Relaxed structures from a DFT study of an O vacancy near the interface of amorphous Al2O3 on amorphous In3GaZn2O8

They can include metastable forms and reference structures, such as a clean host or a free molecule. Learned potentials proposed many of the starting structures, and made any amorphous part.

A reaction's end (Al52Ga10H2In30O157Zn20), relaxed in r2SCAN:
271
Lattice="11 0 0 0 11 0 0 0 26.1985" pbc="T T T"
O 0.344 10.127 0.194
O 7.542 9.511 0.263
In 8.235 3.569 0.414
In 2.537 3.808 0.637
O 5.559 7.2 0.606
Zn 3.557 0.416 0.8
Zn 6.933 0.268 0.856
O 9.231 5.23 1.002
In 3.494 7.519 1.05
Ga 5.728 5.314 1.061
O 1.363 7.786 1.121
In 9.395 9.158 1.103
O 5.974 3.253 1.183
O 3.851 5.273 1.409
In 0.091 6.107 1.409
Zn 0.038 2.495 1.616
O 9.176 2.287 1.724
O 3.28 9.728 1.723
O 3.292 2.102 1.929
Zn 1.346 9.757 1.951
O 1.037 4.039 2.26
O 9.448 7.534 2.424
O 5.847 0.149 2.468
O 0.86 0.847 2.542
O 8.849 10.572 2.576
Zn 8.469 5.764 2.722
In 5.33 2.166 2.817
O 6.535 5.686 2.759
O 3.926 7.318 3.132
Zn 4.115 5.239 3.412
Ga 10.335 0.143 3.495
Ga 2.332 1.584 3.472
Zn 8.867 2.764 3.553
O 0.577 6.564 3.601
O 0.252 9.487 3.624
In 4.29 9.492 3.562
O 7.16 2.005 3.958
O 9.446 4.544 4.015
Ga 10.196 7.774 4.136
O 4.713 3.583 4.218
O 6.157 8.945 4.207
In 7.265 10.725 4.171
O 3.529 0.402 4.275
In 0.655 4.486 4.309
Zn 2.321 7.169 4.277
O 10.046 1.532 4.612
In 6.429 6.915 4.59
O 2.659 5.336 4.827
O 1.766 2.623 4.879
O 8.55 7.159 5.028
O 2.962 8.751 5.224
Zn 1.195 9.524 5.371
In 6.316 2.908 5.649
O 8.843 10.176 5.582
O 6.864 5.022 5.695
O 10.859 8.133 5.905
Zn 4.301 0.518 6.049
O 6.332 0.501 5.988
In 8.969 5.013 6.072
In 3.154 3.923 6.187
O 0.118 4.873 6.302
O 5.161 6.952 6.281
In 9.168 1.056 6.478
Zn 1.184 1.615 6.507
O 4.513 2.393 6.607
O 8.142 2.966 6.75
In 8.882 8.43 6.87
O 1.194 10.681 6.865
Zn 0.4 6.593 7.068
In 3.891 8.28 7.135
Zn 5.869 5.503 7.332
O 10.627 1.986 7.52
O 4.288 10.323 7.621
O 2.127 2.862 7.718
O 9.379 6.447 7.665
O 1.797 7.777 7.868
O 7.169 8.745 8.022
In 6.423 10.762 8.004
O 4.181 4.73 8.078
Ga 0.942 9.485 8.212
O 8.359 0.547 8.371
In 3.991 2.555 8.699
O 10.184 9.164 8.794
O 5.944 1.716 8.904
In 7.782 2.768 8.853
O 6.84 4.821 8.916
In 0.39 3.025 9.096
Zn 8.649 5.595 9.252
O 4.366 8.055 9.259
O 9.452 3.844 9.69
Zn 2.305 7.5 9.814
O 1.807 9.662 9.843
In 3.942 10.126 9.887
O 3.234 1.098 10.012
In 6.568 8.183 9.964
In 4.847 5.183 10.062
In 9.273 0.044 10.152
O 6.064 10.233 10.203
Ga 10.174 8.037 10.336
O 10.831 1.353 10.392
O 1.863 3.717 10.373
O 8.516 7.192 10.413
O 0.55 6.89 10.599
Zn 1.465 0.428 10.674
O 4.648 3.23 10.72
Zn 5.967 1.617 10.923
O 7.958 1.636 10.861
O 3.22 6.29 11.051
O 6.028 6.479 11.165
O 9.867 9.498 11.516
Ga 3.009 2.701 11.552
In 9.27 2.893 11.823
In 1.452 5.284 11.826
O 3.722 9.521 12.016
Zn 7.895 6.322 12.126
O 2.093 1.252 12.329
In 4.486 7.465 12.299
O 10.873 3.96 12.386
O 7.956 4.46 12.552
O 6.251 8.572 12.641
O 5.295 1.218 12.689
O 2.899 4.032 12.835
Zn 5.522 10.339 12.783
O 10.012 1.361 13.305
Ga 9.918 8.93 13.293
O 8.698 7.526 13.471
Ga 0.829 1.402 13.612
O 0.621 8.359 13.731
In 2.451 9.455 13.659
O 0.904 5.641 13.981
O 3.387 7.503 13.998
Al 10.965 4.191 14.111
Ga 5.873 2.017 14.221
O 5.678 3.863 14.225
Al 7.542 4.156 14.242
Zn 3.831 4.418 14.361
O 7.686 2.361 14.48
In 7.133 8.47 14.555
O 1.31 10.933 14.613
O 0.936 2.86 14.725
O 6.378 10.427 14.658
O 9.394 9.87 14.824
Al 0.744 7.054 14.934
O 9.444 4.462 14.956
In 9.134 1.028 15.217
O 7.28 5.639 15.307
O 3.043 9.346 15.731
O 10.195 7.204 15.843
Al 3.621 7.585 15.841
O 5.222 1.501 15.938
O 4.023 5.701 15.885
Al 8.967 5.904 15.919
O 5.601 7.597 15.882
O 1.906 6.831 16.211
Al 6.17 0.017 16.285
O 2.991 3.461 16.302
Al 5.755 5.733 16.321
Al 9.742 8.905 16.314
Al 1.803 10.487 16.308
Al 1.218 2.603 16.477
O 8.052 8.395 16.623
O 10.389 2.023 16.679
Al 2.373 5.144 16.701
O 7.848 0.335 16.817
O 2.008 1.108 16.945
Al 4.497 2.767 16.994
O 0.259 9.671 16.97
O 0.651 4.261 17.071
O 5.715 4.064 17.181
Al 9.773 3.514 17.424
Al 6.471 8.161 17.424
O 5.505 9.794 17.353
O 8.883 5.084 17.488
O 8.045 2.815 17.833
O 3.848 7.725 17.825
O 6.601 6.261 17.887
Al 7.243 4.378 18.072
O 2.576 10.209 18.229
Al 4.094 9.383 18.311
Al 7.917 1.167 18.381
O 4.144 1.968 18.516
O 2.553 5.289 18.456
Al 0.826 9.596 18.713
Al 2.49 1.087 18.792
O 1.433 2.575 18.922
Al 2.725 6.954 18.945
Al 1.109 4.367 19.088
O 6.408 0.632 19.155
O 10.171 3.473 19.215
O 1.321 7.959 19.186
O 6.559 8.334 19.184
O 10.189 9.103 19.361
O 9.316 0.913 19.467
O 0.015 5.728 19.453
O 0.824 0.222 19.577
Al 10.875 1.856 19.608
Al 7.165 6.693 19.621
H 7.969 9.902 19.589
O 7.471 4.692 19.843
Al 9.403 5.017 19.948
O 8.878 6.787 19.931
Al 10.618 7.414 19.874
Al 5.016 1.492 20.032
O 4.542 9.41 20.086
Al 6.413 9.973 20.15
Al 9.329 10.328 20.3
O 3.324 0.798 20.52
O 3.498 6.832 20.527
O 1.819 4.399 20.939
O 5.955 6.349 20.893
O 5.838 2.822 21.009
Al 4.977 7.829 21.137
O 0.424 1.909 21.343
Al 6.083 4.615 21.339
O 5.64 0.316 21.418
Al 0.944 0.178 21.458
Al 2.962 5.588 21.642
O 10.995 7.39 21.621
O 2.004 9.741 21.59
Al 3.784 10.314 21.585
H 8.148 10.713 21.61
O 9.762 4.667 21.666
O 6.503 8.847 21.683
O 10.381 10.39 21.73
Al 1.368 3.143 22.092
O 4.328 4.608 22.235
Al 6.445 1.678 22.334
Al 1.441 8.188 22.359
Al 0.072 5.759 22.531
O 3.98 8.542 22.459
O 8.114 2.272 22.689
Al 7.548 9.709 22.749
O 7.134 4.842 22.843
O 1.918 6.475 22.765
Al 8.72 4.012 22.931
O 2.724 2.451 23.027
O 0.659 4.132 23.328
O 3.946 10.98 23.356
O 0.979 0.396 23.456
Al 4.105 3.428 23.535
O 8.943 8.976 23.545
Al 10.407 10.094 23.461
O 6.973 0.15 23.685
O 5.545 2.41 23.722
Al 2.597 0.907 23.896
O 9.923 5.948 23.879
O 0.624 8.813 23.864
O 4.976 6.51 24.051
Al 4.147 8.006 24.12
Al 6.508 5.794 24.23
Al 8.47 1.534 24.297
Al 5.351 10.873 24.432
Al 9.251 7.429 24.455
O 9.79 0.4 24.596
O 9.283 3.406 24.569
O 7.54 7.131 24.837
O 5.407 9.146 24.796
Al 10.993 4 24.945
O 3.975 3.445 25.314
O 2.804 8.159 25.261
Al 0.482 0.701 25.394
O 2.298 0.745 25.584
Al 5.649 2.649 25.63
O 6.538 4.638 25.576
Al 0.996 8.467 25.615
O 7.419 1.84 25.698
O 0.388 2.443 25.842
Al 6.54 8.241 25.819
O 5.147 0.825 25.905
O 10.235 7.819 25.864
O 1.001 5.046 25.964

A reaction's end (Al52Ga10In30O157Zn20), relaxed in r2SCAN:
269
Lattice="11 0 0 0 11 0 0 0 26.1985" pbc="T T T"
O 7.545 9.481 0.244
O 0.346 10.074 0.212
In 8.241 3.528 0.392
In 2.559 3.75 0.636
O 5.54 7.172 0.581
Zn 6.93 0.242 0.797
Zn 3.612 0.342 0.753
O 9.227 5.19 1.009
Ga 5.735 5.286 1.034
O 5.985 3.204 1.141
In 3.477 7.467 1.087
O 1.332 7.736 1.146
In 9.398 9.115 1.084
O 3.86 5.226 1.406
In 0.094 6.041 1.422
Zn 0.048 2.433 1.632
O 9.181 2.248 1.706
O 3.283 9.683 1.729
O 3.301 2.039 1.899
Zn 1.349 9.721 1.958
O 1.047 3.986 2.269
O 5.857 0.12 2.42
O 9.457 7.497 2.412
O 0.87 0.8 2.56
O 8.865 10.523 2.577
O 6.527 5.654 2.743
Zn 8.462 5.734 2.717
In 5.343 2.129 2.784
O 3.94 7.271 3.154
Zn 4.134 5.193 3.411
Ga 10.338 0.098 3.511
Ga 2.351 1.55 3.464
Zn 8.874 2.733 3.533
O 0.58 6.519 3.615
O 0.259 9.445 3.634
In 4.289 9.462 3.566
O 7.167 1.972 3.94
O 9.445 4.512 4.014
Ga 10.201 7.74 4.126
In 7.272 10.706 4.147
O 4.72 3.529 4.193
O 6.161 8.928 4.198
O 3.554 0.377 4.27
In 0.657 4.443 4.315
Zn 2.324 7.128 4.291
O 10.049 1.508 4.606
In 6.422 6.895 4.578
O 2.67 5.295 4.823
O 1.779 2.585 4.88
O 8.547 7.136 5.016
O 2.959 8.722 5.224
Zn 1.192 9.493 5.38
In 6.317 2.883 5.627
O 8.847 10.165 5.576
O 6.854 5.002 5.682
O 10.853 8.104 5.904
Zn 4.31 0.509 6.047
O 6.342 0.49 5.981
In 8.965 4.996 6.064
In 3.147 3.901 6.201
O 0.119 4.851 6.305
O 5.166 6.942 6.28
In 9.166 1.046 6.475
Zn 1.184 1.595 6.513
O 4.518 2.385 6.612
O 8.137 2.956 6.745
In 8.881 8.414 6.857
O 1.194 10.662 6.865
Zn 0.395 6.574 7.071
In 3.892 8.265 7.136
Zn 5.868 5.485 7.324
O 10.624 1.983 7.517
O 4.293 10.312 7.616
O 2.126 2.842 7.732
O 9.369 6.429 7.658
O 1.793 7.765 7.873
O 7.17 8.74 8.008
In 6.428 10.759 8
O 4.175 4.724 8.081
Ga 0.939 9.476 8.219
O 8.36 0.55 8.377
In 3.995 2.549 8.707
O 10.181 9.156 8.791
O 5.947 1.713 8.91
In 7.784 2.769 8.851
O 6.835 4.82 8.917
In 0.387 3.017 9.102
Zn 8.645 5.594 9.255
O 4.367 8.044 9.256
O 9.45 3.845 9.702
Zn 2.293 7.5 9.821
O 1.81 9.657 9.846
In 6.566 8.178 9.946
In 3.946 10.12 9.879
O 3.245 1.091 10.017
In 4.836 5.196 10.06
In 9.272 0.059 10.162
O 6.067 10.225 10.194
Ga 10.167 8.042 10.338
O 10.846 1.345 10.39
O 1.847 3.725 10.392
O 8.511 7.194 10.413
O 0.54 6.894 10.612
Zn 1.482 0.43 10.685
O 4.64 3.243 10.723
Zn 5.965 1.623 10.921
O 7.959 1.654 10.87
O 3.211 6.3 11.062
O 6.02 6.492 11.165
O 9.86 9.506 11.514
Ga 3.007 2.727 11.569
In 9.249 2.926 11.848
In 1.439 5.294 11.845
O 3.717 9.536 12.016
Zn 7.883 6.358 12.138
O 2.097 1.276 12.341
In 4.481 7.48 12.302
O 10.852 3.992 12.423
O 7.955 4.502 12.588
O 5.298 1.236 12.686
O 6.244 8.585 12.655
Zn 5.505 10.353 12.789
O 2.899 4.059 12.853
O 10.013 1.388 13.305
Ga 9.914 8.951 13.293
O 8.691 7.553 13.486
Ga 0.831 1.427 13.624
O 0.618 8.376 13.729
In 2.449 9.476 13.664
O 0.909 5.655 14.014
O 3.395 7.535 14.011
Ga 5.877 2.047 14.208
O 5.673 3.893 14.239
Al 10.955 4.214 14.15
Al 7.523 4.2 14.274
Zn 3.836 4.476 14.374
O 7.689 2.4 14.473
In 7.119 8.501 14.566
O 1.298 10.944 14.613
O 6.334 10.449 14.67
O 0.919 2.873 14.754
O 9.395 9.91 14.811
Al 0.744 7.083 14.943
O 9.435 4.488 15.017
In 9.135 1.065 15.214
O 7.267 5.693 15.343
O 3.043 9.38 15.739
O 10.197 7.244 15.849
O 5.231 1.566 15.934
O 4.032 5.76 15.904
Al 8.958 5.959 15.943
Al 3.625 7.632 15.859
O 5.604 7.675 15.931
O 1.906 6.881 16.224
Al 6.135 0.057 16.29
O 2.99 3.519 16.305
Al 9.748 8.95 16.298
Al 1.799 10.514 16.314
Al 5.756 5.844 16.383
Al 1.214 2.637 16.514
O 8.064 8.45 16.61
O 10.372 2.048 16.71
Al 2.362 5.191 16.704
O 7.823 0.378 16.792
O 2.033 1.14 16.916
Al 4.519 2.854 16.974
O 0.238 9.724 16.975
O 0.626 4.309 17.054
O 5.718 4.173 17.222
Al 9.763 3.574 17.402
O 5.48 9.842 17.389
O 8.864 5.152 17.522
Al 6.52 8.275 17.476
O 8.022 2.868 17.831
O 3.833 7.756 17.87
O 6.596 6.414 17.959
Al 7.247 4.441 18.111
O 2.558 10.248 18.236
Al 7.914 1.211 18.349
Al 4.066 9.414 18.343
O 4.189 2.023 18.474
O 2.525 5.32 18.459
Al 0.762 9.649 18.725
Al 2.504 1.131 18.755
O 1.407 2.594 18.853
Al 2.67 6.986 18.954
Al 1.086 4.386 19.092
O 6.463 0.594 19.164
O 10.154 3.493 19.198
O 1.275 8.015 19.167
O 6.832 8.565 19.232
O 9.264 0.861 19.449
O 10.105 9.139 19.385
O 0.008 5.765 19.452
O 0.791 0.256 19.569
Al 10.835 1.854 19.566
Al 7.192 6.822 19.676
O 7.474 4.758 19.865
Al 10.625 7.457 19.926
Al 5.064 1.541 19.98
Al 9.41 5.047 19.967
O 8.894 6.819 20.045
O 4.523 9.38 20.135
Al 6.412 10.014 20.295
O 3.361 0.867 20.428
Al 9.196 10.297 20.376
O 3.402 6.825 20.557
O 1.805 4.356 20.921
O 5.907 6.422 20.858
O 5.892 2.863 20.955
O 0.383 1.931 21.306
Al 6.112 4.665 21.308
Al 4.827 7.81 21.266
O 5.623 0.384 21.394
Al 0.847 0.203 21.464
O 1.981 9.835 21.538
Al 3.729 10.438 21.494
O 9.823 4.655 21.646
O 0.117 7.434 21.639
Al 2.928 5.532 21.65
O 10.266 10.479 21.78
O 6.24 8.839 21.885
Al 1.338 3.123 22.092
O 4.339 4.589 22.203
Al 6.503 1.729 22.286
Al 1.655 8.179 22.386
Al 0.1 5.774 22.538
O 3.64 8.388 22.544
Al 7.627 9.649 22.547
O 8.16 2.322 22.687
O 7.157 4.875 22.818
O 1.892 6.358 22.82
O 2.726 2.419 22.997
Al 8.796 4.113 22.983
O 0.639 4.085 23.349
O 3.962 10.941 23.277
O 0.971 0.413 23.436
O 7.065 0.113 23.543
Al 4.112 3.398 23.498
O 8.955 8.92 23.487
Al 10.421 10.027 23.47
O 5.562 2.389 23.674
O 9.803 5.9 23.785
Al 2.613 0.861 23.863
O 0.711 8.818 23.864
O 4.978 6.492 24.008
Al 6.507 5.782 24.216
Al 4.114 7.956 24.184
Al 8.507 1.496 24.252
Al 5.417 10.831 24.309
Al 9.213 7.393 24.425
O 9.809 0.342 24.612
O 9.325 3.375 24.606
O 7.521 7.114 24.843
O 5.37 9.128 24.786
Al 0.048 3.876 24.974
O 3.982 3.397 25.282
O 2.793 8.074 25.328
Al 0.511 0.625 25.385
O 2.33 0.626 25.546
O 7.433 1.8 25.645
Al 5.663 2.602 25.582
O 6.543 4.614 25.551
Al 0.994 8.417 25.623
O 5.174 0.771 25.808
O 10.233 7.781 25.808
Al 6.519 8.231 25.802
O 0.456 2.356 25.869
O 1.002 4.978 25.974

A reaction's end (Al52Ga10H2In30O157Zn20), relaxed in HSE06:
271
Lattice="11 0 0 0 11 0 0 0 26.1985" pbc="T T T"
O 7.532 9.475 0.246
O 0.331 10.064 0.213
In 8.261 3.539 0.369
O 5.521 7.188 0.566
Zn 3.591 0.342 0.745
In 2.578 3.76 0.663
Zn 6.904 0.227 0.805
O 9.229 5.188 1.039
Ga 5.739 5.309 1.038
O 5.984 3.216 1.137
In 3.466 7.475 1.078
O 1.319 7.713 1.122
In 9.376 9.097 1.079
O 3.869 5.233 1.41
In 0.093 6.021 1.418
Zn 0.057 2.419 1.618
O 9.186 2.274 1.7
O 3.271 9.681 1.734
O 3.3 2.032 1.908
Zn 1.336 9.71 1.953
O 1.053 3.975 2.274
O 5.851 0.133 2.435
O 9.469 7.499 2.405
O 0.868 0.796 2.57
O 8.862 10.503 2.582
O 6.52 5.692 2.747
Zn 8.463 5.733 2.737
In 5.362 2.136 2.769
O 3.912 7.278 3.136
Zn 4.139 5.183 3.416
Ga 10.334 0.087 3.503
Ga 2.353 1.537 3.473
Zn 8.878 2.711 3.534
O 0.577 6.503 3.605
O 0.26 9.442 3.638
In 4.263 9.446 3.572
O 7.164 1.962 3.949
O 9.444 4.494 4.026
Ga 10.21 7.735 4.114
O 4.739 3.511 4.176
O 6.137 8.936 4.193
In 7.262 10.703 4.159
O 3.52 0.341 4.291
In 0.657 4.436 4.31
Zn 2.324 7.1 4.291
O 10.035 1.476 4.614
In 6.436 6.912 4.591
O 2.679 5.267 4.832
O 1.776 2.577 4.883
O 8.545 7.142 4.997
O 2.947 8.694 5.232
Zn 1.191 9.485 5.393
In 6.314 2.886 5.616
O 8.82 10.169 5.6
O 6.862 4.999 5.679
O 10.84 8.098 5.893
Zn 4.331 0.507 6.044
O 6.35 0.493 5.995
In 8.967 4.974 6.059
In 3.119 3.882 6.222
O 0.117 4.859 6.282
O 5.174 6.943 6.273
In 9.157 1.045 6.487
Zn 1.166 1.591 6.525
O 4.521 2.393 6.609
O 8.114 2.945 6.753
In 8.883 8.403 6.838
O 1.164 10.656 6.878
Zn 0.376 6.575 7.066
In 3.891 8.255 7.124
Zn 5.861 5.469 7.313
O 10.601 2.036 7.491
O 9.348 6.41 7.638
O 4.32 10.286 7.603
O 2.129 2.821 7.753
O 1.786 7.759 7.867
O 7.183 8.739 7.978
In 6.445 10.753 8.002
O 4.171 4.708 8.079
Ga 0.934 9.465 8.229
O 8.366 0.552 8.402
In 4.007 2.525 8.701
O 10.185 9.134 8.794
O 5.959 1.708 8.931
In 7.782 2.769 8.853
O 6.824 4.812 8.918
In 0.369 2.993 9.114
Zn 8.636 5.585 9.249
O 4.374 8.02 9.221
O 9.437 3.83 9.717
Zn 2.259 7.505 9.82
O 1.832 9.636 9.84
In 6.553 8.139 9.874
In 3.965 10.088 9.857
O 3.285 1.047 9.982
In 4.802 5.206 10.044
In 9.268 0.081 10.192
O 6.075 10.167 10.176
O 10.886 1.292 10.339
Ga 10.137 8.05 10.344
O 1.792 3.757 10.4
O 8.491 7.189 10.408
O 0.51 6.907 10.637
Zn 1.537 0.429 10.675
O 4.597 3.257 10.711
Zn 5.953 1.648 10.931
O 7.971 1.674 10.893
O 3.19 6.312 11.051
O 5.989 6.504 11.134
O 9.829 9.509 11.523
Ga 2.967 2.804 11.572
In 9.215 2.964 11.888
In 1.398 5.324 11.855
O 3.711 9.527 12.02
Zn 7.844 6.403 12.154
O 2.102 1.336 12.318
In 4.463 7.476 12.29
O 10.838 3.989 12.45
O 7.955 4.543 12.632
O 5.346 1.218 12.695
O 6.209 8.541 12.717
Zn 5.504 10.329 12.796
O 2.892 4.127 12.851
O 10.037 1.412 13.321
Ga 9.91 8.962 13.306
O 8.677 7.584 13.508
Ga 0.856 1.442 13.625
O 0.613 8.384 13.748
In 2.457 9.442 13.672
O 0.871 5.673 14.008
O 3.399 7.518 14.011
Ga 5.901 2.026 14.22
Al 10.961 4.21 14.177
O 5.674 3.87 14.256
Al 7.509 4.199 14.301
Zn 3.842 4.458 14.39
O 7.709 2.404 14.466
In 7.109 8.51 14.592
O 1.353 10.952 14.589
O 6.341 10.455 14.682
O 0.951 2.881 14.764
O 9.421 9.935 14.822
Al 0.74 7.086 14.955
O 9.458 4.469 15.082
In 9.155 1.081 15.218
O 7.279 5.678 15.374
O 3.053 9.363 15.736
O 5.252 1.567 15.946
O 4.044 5.759 15.917
O 10.196 7.251 15.862
Al 3.63 7.619 15.858
O 5.614 7.67 15.944
Al 8.967 5.962 15.964
O 1.913 6.867 16.22
Al 6.152 0.059 16.301
O 3.015 3.52 16.311
Al 9.758 8.962 16.298
Al 1.821 10.51 16.299
Al 5.76 5.849 16.403
Al 1.239 2.636 16.53
O 8.072 8.47 16.611
O 10.395 2.055 16.706
Al 2.378 5.188 16.717
O 7.835 0.402 16.779
O 2.058 1.131 16.905
Al 4.541 2.855 16.983
O 0.652 4.316 17.048
O 0.263 9.72 16.962
O 5.731 4.178 17.237
Al 9.786 3.594 17.374
O 5.498 9.84 17.397
Al 6.535 8.275 17.485
O 8.888 5.171 17.55
O 8.048 2.887 17.816
O 3.846 7.747 17.876
O 6.611 6.422 17.962
Al 7.266 4.457 18.106
O 2.581 10.24 18.221
Al 7.942 1.224 18.335
Al 4.083 9.405 18.34
O 4.206 2.017 18.477
O 2.534 5.317 18.47
Al 2.532 1.115 18.743
Al 0.788 9.638 18.709
O 1.437 2.587 18.816
Al 2.687 6.979 18.962
Al 1.089 4.378 19.086
O 6.489 0.613 19.159
O 10.198 3.494 19.171
O 1.296 8.009 19.165
O 6.841 8.565 19.239
O 9.341 0.788 19.339
O 10.132 9.119 19.36
Al 10.873 1.836 19.505
O 0.022 5.761 19.459
O 0.834 0.247 19.552
Al 7.203 6.818 19.683
O 7.461 4.785 19.86
Al 10.64 7.45 19.916
Al 5.075 1.542 19.986
Al 9.422 5.046 19.958
O 8.908 6.816 20.037
O 4.534 9.387 20.135
H 7.94 2.762 20.304
Al 6.424 10.03 20.29
Al 9.216 10.275 20.334
O 3.388 0.848 20.422
H 8.431 2.293 20.592
O 3.414 6.822 20.566
O 1.808 4.353 20.921
O 5.914 6.439 20.87
O 5.826 2.905 20.979
O 0.394 1.931 21.262
Al 6.087 4.695 21.335
Al 4.835 7.821 21.27
Al 0.846 0.205 21.441
O 5.678 0.417 21.396
O 1.971 9.832 21.532
Al 3.713 10.415 21.488
O 9.81 4.641 21.641
O 0.117 7.438 21.629
Al 2.918 5.535 21.657
O 10.265 10.485 21.749
O 6.238 8.865 21.88
Al 1.32 3.124 22.083
O 4.322 4.611 22.243
Al 6.488 1.787 22.29
Al 1.643 8.179 22.38
Al 0.084 5.778 22.52
O 3.635 8.406 22.535
Al 7.63 9.666 22.531
O 8.127 2.346 22.783
O 7.146 4.887 22.831
O 1.877 6.364 22.814
O 2.705 2.427 23.003
Al 8.804 4.158 23.03
O 3.962 10.956 23.25
O 0.623 4.09 23.342
O 0.958 0.416 23.408
Al 10.423 10.031 23.439
Al 4.092 3.397 23.515
O 8.956 8.93 23.454
O 7.08 0.101 23.573
O 5.537 2.379 23.691
O 9.765 5.928 23.735
Al 2.599 0.855 23.841
O 0.705 8.825 23.854
O 4.982 6.53 24.001
Al 6.496 5.801 24.224
Al 4.103 7.981 24.181
Al 8.44 1.41 24.265
Al 5.407 10.854 24.297
Al 9.2 7.413 24.4
O 9.803 0.326 24.596
O 9.339 3.442 24.648
O 7.512 7.138 24.831
O 5.351 9.154 24.782
Al 0.071 3.841 24.978
O 3.975 3.397 25.296
O 2.782 8.08 25.323
Al 0.503 0.6 25.371
O 2.321 0.583 25.515
Al 5.655 2.602 25.597
O 6.543 4.644 25.566
Al 0.977 8.419 25.615
O 7.424 1.8 25.666
O 5.164 0.773 25.808
O 10.215 7.795 25.783
Al 6.499 8.243 25.785
O 0.46 2.32 25.858
O 1.01 4.94 25.986
